Relaxed surfaces of HgTe (P3221)

Miller indices refer to the conventional cell with roughly a = 4.7 Å, c = 10.4 Å. A slab's termination, or an adsorbate's site, needn't be the most stable one. Unless it was free, the lattice is the bulk crystal's, which may come from another functional.

A (10-10) slab (12 Hg and 12 Te atoms), relaxed in r2SCAN+rVV10:
24
Lattice="4.4772 0 0 0 10.1055 0 0 0 30.0731" pbc="T T F"
Te 3.383 2.023 6.814
Hg 1.441 0.446 7.84
Te 4.397 8.557 8.848
Hg 3.557 3.4 9.096
Hg 1.531 6.922 10.286
Te 1.211 1.743 10.962
Te 3.472 5.19 11.091
Hg 3.712 10.011 11.48
Te 2.097 8.434 13.019
Hg 1.542 3.418 13.074
Hg 3.75 6.767 14.389
Te 3.487 1.658 14.879
Te 1.248 5.079 15.194
Hg 1.511 10.075 15.685
Hg 3.78 3.319 16.999
Te 4.335 8.408 17.054
Hg 1.474 6.831 18.594
Te 1.234 1.547 18.982
Te 3.45 4.994 19.112
Hg 3.77 9.921 19.787
Hg 1.319 3.337 20.977
Te 2.158 8.286 21.225
Hg 3.679 6.291 22.233
Te 1.144 4.714 23.259

A (10-10) slab (12 Hg and 12 Te atoms), relaxed in r2SCAN+rVV10:
24
Lattice="4.4772 0 0 0 10.1055 0 0 0 29.4658" pbc="T T F"
Te 1.892 3.075 6.714
Hg 1.251 0.637 7.637
Hg 4.204 3.803 8.362
Te 4.268 8.655 8.449
Hg 1.313 6.987 10.099
Te 3.42 5.258 10.569
Te 1.086 1.825 10.663
Hg 3.567 10.103 11.07
Te 1.97 8.533 12.644
Hg 1.338 3.367 12.842
Hg 3.636 6.745 13.788
Te 3.325 1.582 14.631
Te 1.086 5.155 14.835
Hg 1.398 10.097 15.678
Hg 3.576 3.37 16.623
Te 4.208 8.309 16.822
Hg 1.328 6.739 18.396
Te 3.324 4.912 18.802
Te 1.182 1.479 18.897
Hg 3.551 9.855 19.367
Te 2.029 8.188 21.017
Hg 1.966 2.934 21.104
Hg 3.49 6.1 21.828
Te 4.131 3.662 22.752

A (11-20) slab (15 Hg and 15 Te atoms), relaxed in r2SCAN+rVV10 with the first 12 atoms held:
30
Lattice="7.7547 0 0 0 10.1055 0 0 0 27.2193" pbc="T T F"
Te 0 1.684 11.607
Te 5.968 5.053 12.989
Te 1.787 8.421 12.989
Hg 6.377 0 13.226
Hg 1.378 3.368 13.226
Hg 3.877 6.737 13.374
Te 3.877 1.684 13.846
Te 2.091 5.053 15.228
Te 5.664 8.421 15.228
Hg 2.5 0 15.464
Hg 5.255 3.368 15.464
Hg 0 6.737 15.612
Te 0 1.684 6.952
Hg 6.704 0.087 8.793
Hg 1.051 3.281 8.793
Te 3.877 1.684 9.287
Te 2.08 5.081 10.499
Te 5.675 8.393 10.499
Hg 0 6.737 10.818
Hg 2.716 0.087 11.142
Hg 5.038 3.282 11.142
Te 0 1.684 16.278
Te 5.85 4.927 17.604
Te 1.904 8.547 17.604
Hg 1.124 3.563 17.882
Hg 6.631 9.911 17.882
Hg 3.877 6.737 17.959
Hg 0 6.737 19.756
Te 2.037 5.019 19.952
Te 5.717 8.455 19.952

A (10-12) slab (15 Hg and 15 Te atoms), relaxed in r2SCAN+rVV10:
30
Lattice="4.4772 0 0 0 12.738 0 0 0 27.3486" pbc="T T F"
Te 1.068 2.655 6.33
Te 2.071 6.579 7.234
Hg 3.616 4.306 7.298
Hg 3.75 8.655 7.597
Te 1.161 10.588 7.76
Hg 0.135 0.672 7.872
Hg 1.41 6.371 10.217
Te 3.351 0.247 10.264
Te 4.205 4.235 10.443
Hg 1.498 10.548 10.514
Hg 1.456 2.155 10.625
Te 3.331 8.18 10.944
Te 1.121 10.709 13.251
Hg 3.646 4.111 13.586
Te 1.955 1.96 13.674
Hg 3.757 8.329 13.674
Hg 3.646 12.546 13.763
Te 1.121 5.948 14.098
Te 3.331 8.478 16.404
Hg 1.456 1.764 16.723
Hg 1.498 6.11 16.835
Te 4.205 12.423 16.905
Te 3.351 3.673 17.085
Hg 1.41 10.287 17.132
Hg 0.135 3.248 19.477
Te 1.161 6.07 19.589
Hg 3.75 8.003 19.752
Te 2.071 10.079 20.114
Hg 3.616 12.352 20.051
Te 1.068 1.265 21.019

A (11-22) slab (18 Hg and 18 Te atoms), relaxed in r2SCAN+rVV10 with the first 14 atoms held:
36
Lattice="7.7547 0 0 0 11.0529 0 0 0 26.4396" pbc="T T F"
Te 1.787 6.304 11.123
Te 0 9.943 11.223
Hg 5.255 0.682 11.339
Te 2.091 2.317 11.805
Hg 6.377 7.748 12.021
Hg 0 3.701 12.838
Te 5.664 5.397 13.169
Te 3.877 9.037 13.27
Hg 1.378 10.828 13.385
Te 5.968 1.41 13.852
Hg 2.5 6.841 14.068
Hg 3.877 2.795 14.885
Te 1.787 4.49 15.216
Te 0 8.13 15.317
Te 0.437 0.21 6.597
Te 2.074 4.081 7.365
Hg 6.897 9.288 7.817
Hg 6.645 1.885 7.965
Hg 0.07 5.496 8.525
Te 5.689 7.144 8.774
Hg 1.967 1.78 9.028
Te 3.996 10.787 9.062
Hg 3.547 4.645 9.809
Te 5.982 3.415 10.03
Hg 2.634 8.706 10.191
Hg 5.358 9.984 15.465
Te 2.015 0.485 15.97
Hg 6.397 5.944 16.162
Hg 2.153 8.794 16.944
Hg 7.684 1.717 17.365
Te 5.688 3.631 17.356
Te 5.847 10.578 18.127
Hg 2.632 4.916 18.154
Te 3.976 7.27 18.172
Hg 3.837 1.233 18.638
Te 1.757 2.685 19.509

A (0001) slab (12 Hg and 12 Te atoms), relaxed in r2SCAN+rVV10 with the first 14 atoms held:
24
Lattice="4.4772 0 0 0 7.7547 0 0 0 34.4709" pbc="T T F"
Te 1.207 2.091 12.183
Te 3.446 5.968 12.183
Hg 1.591 0 13.867
Hg 3.83 3.877 13.867
Te 3.446 1.787 15.551
Te 1.207 5.664 15.551
Hg 1.443 2.5 17.235
Hg 3.682 6.377 17.235
Te 2.063 0 18.92
Te 4.302 3.877 18.92
Hg 3.682 1.378 20.604
Hg 1.443 5.255 20.604
Te 1.207 2.091 22.288
Te 3.446 5.968 22.288
Hg 3.459 5.722 8.159
Te 0.765 3.748 8.313
Te 2.18 0.279 8.464
Hg 3.962 1.254 10.244
Hg 1.375 5.087 10.615
Hg 3.782 3.765 23.84
Hg 1.624 0.022 24.143
Te 3.307 2.157 25.99
Hg 1.653 4.242 26.214
Te 0.302 6.509 26.158

A (0001) slab (12 Hg and 12 Te atoms), relaxed in r2SCAN+rVV10:
24
Lattice="4.4772 0 0 0 7.7547 0 0 0 34.4709" pbc="T T F"
Te 2.432 7.464 6.698
Hg 0.646 6.327 8.369
Hg 3.445 1.193 8.734
Te 3.191 5.529 10.12
Te 1.086 2.122 10.23
Hg 1.613 7.736 11.844
Hg 4.054 4.005 12.225
Te 3.552 1.761 13.737
Te 1.425 5.763 13.737
Hg 1.592 2.499 15.466
Hg 3.968 6.523 15.532
Te 0.01 3.899 17.187
Te 2.249 7.733 17.284
Hg 1.729 5.11 18.939
Hg 3.831 1.379 19.005
Te 1.314 2.117 20.734
Te 3.663 5.869 20.734
Hg 1.816 7.628 22.246
Hg 3.852 3.896 22.627
Te 3.325 1.756 24.241
Te 0.953 6.103 24.351
Hg 1.207 2.685 25.737
Hg 2.884 5.305 26.102
Te 0.193 4.168 27.773

A (10-10) slab (18 Hg and 18 Te atoms), relaxed in r2SCAN+rVV10 with the first 12 atoms held:
36
Lattice="4.4772 0 0 0 10.1055 0 0 0 37.8279" pbc="T T F"
Te 1.207 5.053 15.188
Hg 1.443 0 15.597
Hg 3.83 3.368 16.975
Te 4.302 8.421 16.975
Hg 1.443 6.737 18.353
Te 1.207 1.684 18.762
Te 3.446 5.053 19.066
Hg 3.682 0 19.475
Hg 1.591 3.368 20.853
Te 2.063 8.421 20.853
Hg 3.682 6.737 22.23
Te 3.446 1.684 22.639
Te 3.329 2.006 6.785
Hg 1.389 0.429 7.813
Te 4.343 8.538 8.814
Hg 3.501 3.381 9.069
Hg 1.479 6.902 10.249
Te 1.158 1.727 10.93
Te 3.417 5.172 11.063
Hg 3.658 9.995 11.443
Hg 1.501 3.399 13.049
Te 2.052 8.41 12.985
Hg 3.72 6.749 14.35
Te 3.442 1.69 14.842
Te 1.203 5.047 22.986
Hg 1.481 10.093 23.478
Hg 3.74 3.338 24.779
Te 4.29 8.432 24.843
Hg 1.419 6.847 26.385
Te 1.178 1.565 26.765
Te 3.397 5.01 26.898
Hg 3.718 9.94 27.579
Hg 1.263 3.356 28.759
Te 2.105 8.304 29.013
Hg 3.627 6.308 30.015
Te 1.09 4.731 31.043
